Relaxed structures: Si0.34375Ge0.65625/Si0.65625Ge0.34375 on Si0.59375Ge0.40625(110)

Each layer is strained to the substrate's lattice, and an alloy is one quasirandom cell.

Bulk Si0.34375Ge0.65625, strained in its (110) plane (21 Ge and 11 Si atoms), relaxed in r2SCAN+rVV10:
32
Lattice="7.8079 0 0 0 11.042 0 0 0 7.9048" pbc="T T T"
Ge 3.923 0.022 0.957
Ge 5.852 4.141 0.985
Si 1.954 4.198 0.984
Si 0.008 5.519 0.961
Si 3.895 5.525 1.012
Ge 5.856 9.598 0.984
Ge 1.954 9.659 0.984
Ge 7.791 11.041 0.991
Ge 1.944 2.812 2.934
Si 3.931 6.885 2.934
Ge 3.93 1.409 2.961
Ge 7.78 1.404 2.957
Si 5.861 2.789 2.96
Ge 7.782 6.862 2.961
Si 5.833 8.246 2.956
Ge 1.979 8.253 2.96
Ge 7.795 0.003 4.937
Ge 5.878 4.119 4.945
Ge 1.929 4.176 4.945
Ge 3.92 5.548 4.914
Ge 5.851 9.594 4.943
Ge 1.958 9.653 4.944
Ge 3.918 0.028 4.972
Si 7.791 5.539 4.969
Si 3.931 1.41 6.921
Ge 7.781 1.405 6.924
Ge 1.979 2.79 6.948
Si 5.831 2.769 6.922
Ge 3.93 6.884 6.947
Si 7.78 6.862 6.921
Ge 1.921 8.246 6.92
Si 5.883 8.24 6.923

Bulk Si0.65625Ge0.34375, strained in its (110) plane (11 Ge and 21 Si atoms), relaxed in r2SCAN+rVV10:
32
Lattice="7.8079 0 0 0 11.042 0 0 0 7.767" pbc="T T T"
Ge 1.921 4.151 1
Si 5.884 4.179 0.971
Si 7.786 5.55 0.973
Ge 3.926 5.551 0.982
Si 1.927 9.621 0.972
Si 5.881 9.649 0.999
Si 0.007 11.008 1.004
Ge 3.897 11.009 0.953
Si 0.021 1.361 2.917
Ge 3.883 1.412 2.912
Si 1.916 2.763 2.942
Ge 5.895 2.793 2.914
Si 3.91 6.935 2.937
Si 7.801 6.903 2.913
Si 1.945 8.248 2.892
Si 5.863 8.276 2.919
Si 1.947 4.172 4.826
Si 3.896 5.536 4.842
Si 5.886 9.654 4.825
Si 7.787 11.024 4.823
Si 5.86 4.2 4.854
Si 0.006 5.535 4.851
Ge 1.922 9.626 4.854
Ge 3.927 11.025 4.873
Ge 7.8 1.331 6.793
Si 3.912 1.383 6.797
Ge 1.966 2.761 6.766
Ge 5.842 2.792 6.796
Si 0.02 6.877 6.795
Si 3.883 6.908 6.772
Si 1.937 8.248 6.817
Ge 5.871 8.276 6.789

A superlattice of the two layers (64 Ge and 64 Si atoms), relaxed in r2SCAN:
128
Lattice="7.8079 0 0 0 11.042 0 0 0 31.3436" pbc="T T T"
Ge 1.96 9.623 0.945
Ge 3.909 0.025 0.968
Si 1.959 4.197 0.982
Ge 5.849 4.177 1.01
Si 0.02 5.526 0.976
Si 3.885 5.558 0.982
Ge 5.845 9.611 1
Ge 7.801 11.029 0.966
Ge 7.783 1.402 2.936
Ge 1.946 2.816 2.933
Si 3.927 6.893 2.926
Ge 3.927 1.411 2.969
Si 5.86 2.792 2.961
Ge 7.784 6.872 2.97
Ge 1.978 8.263 2.959
Si 5.831 8.253 2.964
Ge 7.792 0.013 4.932
Ge 5.879 4.117 4.95
Ge 1.927 4.18 4.945
Ge 3.92 5.549 4.905
Ge 1.957 9.663 4.944
Ge 3.919 0.033 4.98
Si 7.789 5.544 4.974
Ge 5.851 9.599 4.951
Si 3.931 1.414 6.928
Ge 7.78 1.408 6.928
Ge 1.979 2.794 6.949
Si 5.831 2.773 6.93
Ge 3.93 6.888 6.941
Si 7.779 6.867 6.925
Si 5.883 8.246 6.93
Ge 1.92 8.253 6.921
Ge 3.922 0.026 8.867
Ge 7.789 0.005 8.907
Ge 5.852 4.149 8.895
Si 1.953 4.204 8.887
Si 0.009 5.525 8.868
Si 3.893 5.529 8.913
Ge 5.855 9.6 8.898
Ge 1.952 9.661 8.898
Ge 1.945 2.826 10.841
Si 3.93 6.88 10.84
Ge 3.93 1.42 10.866
Ge 7.779 1.417 10.874
Si 5.86 2.801 10.873
Ge 7.781 6.862 10.872
Si 5.831 8.241 10.866
Ge 1.98 8.254 10.88
Ge 7.789 0.005 12.849
Ge 3.923 5.558 12.834
Ge 5.851 9.597 12.845
Ge 3.925 0.034 12.871
Ge 5.88 4.115 12.87
Ge 1.927 4.179 12.863
Si 7.787 5.545 12.884
Ge 1.958 9.663 12.863
Si 3.938 1.391 14.833
Ge 1.969 2.742 14.831
Ge 3.935 6.936 14.844
Si 7.775 6.884 14.826
Ge 7.775 1.352 14.877
Si 5.843 2.764 14.856
Ge 1.909 8.281 14.862
Si 5.896 8.292 14.856
Si 5.888 4.146 16.756
Ge 1.915 4.153 16.812
Ge 3.936 5.516 16.822
Si 7.774 5.544 16.767
Si 5.891 9.636 16.795
Si 1.92 9.653 16.817
Ge 3.908 11.004 16.752
Si 7.806 11.016 16.84
Si 0.018 1.362 18.746
Ge 3.886 1.41 18.713
Ge 5.898 2.79 18.722
Si 7.798 6.894 18.712
Si 1.945 8.24 18.701
Si 5.864 8.268 18.721
Si 1.914 2.761 18.753
Si 3.913 6.927 18.753
Si 1.949 4.17 20.636
Si 5.886 9.646 20.628
Si 7.788 11.014 20.637
Si 5.859 4.203 20.657
Si 0.008 5.532 20.655
Si 3.896 5.536 20.66
Ge 1.922 9.615 20.664
Ge 3.927 11.019 20.674
Ge 7.8 1.33 22.599
Si 3.913 1.378 22.6
Ge 1.968 2.759 22.575
Ge 5.842 2.79 22.597
Si 0.022 6.872 22.601
Si 3.884 6.903 22.588
Si 1.939 8.24 22.626
Ge 5.871 8.268 22.592
Si 5.885 4.173 24.543
Si 7.786 5.546 24.547
Si 1.927 9.617 24.539
Ge 3.899 11.004 24.524
Ge 1.922 4.147 24.579
Ge 3.928 5.548 24.564
Si 5.882 9.644 24.566
Si 0.007 11.001 24.569
Si 0.021 1.348 26.481
Ge 3.883 1.402 26.489
Si 1.914 2.751 26.517
Ge 5.897 2.783 26.483
Si 3.911 6.94 26.513
Si 7.801 6.904 26.484
Si 1.945 8.247 26.454
Si 5.864 8.28 26.49
Si 1.948 4.171 28.39
Si 5.859 4.206 28.411
Si 0.01 5.53 28.417
Si 3.894 5.526 28.404
Ge 1.921 9.614 28.417
Si 5.885 9.648 28.405
Si 7.792 11.021 28.391
Ge 3.922 11.017 28.457
Ge 7.805 1.382 30.322
Ge 5.83 2.796 30.341
Ge 5.861 8.222 30.336
Si 3.905 1.4 30.368
Ge 1.977 2.809 30.364
Si 0.027 6.856 30.372
Si 3.879 6.86 30.355
Si 1.949 8.213 30.357
